Relaxed structures from a DFT study of the I2 stacking fault on (0001) in Ru (P63/mmc)

They can include metastable forms and reference structures, such as a clean host or a free molecule. Learned potentials proposed many of the starting structures, and made any amorphous part.

The alloy (Ru72), relaxed in r2SCAN:
72
Lattice="8.1072 -4.6807 0 0 9.3614 0 -1.3512 -0.7801 12.88" pbc="T T T"
Ru 4.054 -2.34 1.099
Ru 6.756 -2.34 1.099
Ru 0 0 1.099
Ru 2.703 0 1.099
Ru 5.405 0 1.099
Ru 1.351 2.34 1.099
Ru 4.054 2.34 1.099
Ru 6.756 2.34 1.099
Ru 0 4.681 1.099
Ru 2.703 4.681 1.099
Ru 5.405 4.681 1.099
Ru 1.351 7.021 1.099
Ru 6.756 -3.901 3.231
Ru 2.702 -1.56 3.231
Ru 5.404 -1.56 3.231
Ru 1.351 0.78 3.231
Ru 4.053 0.78 3.231
Ru 6.756 0.78 3.231
Ru 0 3.12 3.231
Ru 2.702 3.12 3.231
Ru 5.404 3.12 3.231
Ru 1.351 5.461 3.231
Ru 4.053 5.461 3.231
Ru 0 7.801 3.231
Ru 4.053 -2.341 5.347
Ru 6.755 -2.341 5.347
Ru -0.001 0 5.347
Ru 2.702 0 5.347
Ru 5.404 0 5.347
Ru 1.351 2.34 5.347
Ru 4.053 2.34 5.347
Ru 6.755 2.34 5.347
Ru -0.001 4.68 5.347
Ru 2.702 4.68 5.347
Ru 5.404 4.68 5.347
Ru 1.351 7.021 5.347
Ru 6.757 -3.9 7.5
Ru 2.703 -1.56 7.5
Ru 5.405 -1.56 7.5
Ru 1.352 0.78 7.5
Ru 4.054 0.78 7.5
Ru 6.757 0.78 7.5
Ru 0.001 3.121 7.5
Ru 2.703 3.121 7.5
Ru 5.405 3.121 7.5
Ru 1.352 5.461 7.5
Ru 4.054 5.461 7.5
Ru 0.001 7.802 7.5
Ru 4.054 -2.34 9.616
Ru 6.756 -2.34 9.616
Ru 0 0 9.616
Ru 2.703 0 9.616
Ru 5.405 0 9.616
Ru 1.352 2.341 9.616
Ru 4.054 2.341 9.616
Ru 6.756 2.341 9.616
Ru 0 4.681 9.616
Ru 2.703 4.681 9.616
Ru 5.405 4.681 9.616
Ru 1.352 7.021 9.616
Ru 6.756 -3.901 11.748
Ru 2.702 -1.56 11.748
Ru 5.405 -1.56 11.748
Ru 1.351 0.78 11.748
Ru 4.053 0.78 11.748
Ru 6.756 0.78 11.748
Ru 0 3.12 11.748
Ru 2.702 3.12 11.748
Ru 5.405 3.12 11.748
Ru 1.351 5.461 11.748
Ru 4.053 5.461 11.748
Ru 0 7.801 11.748
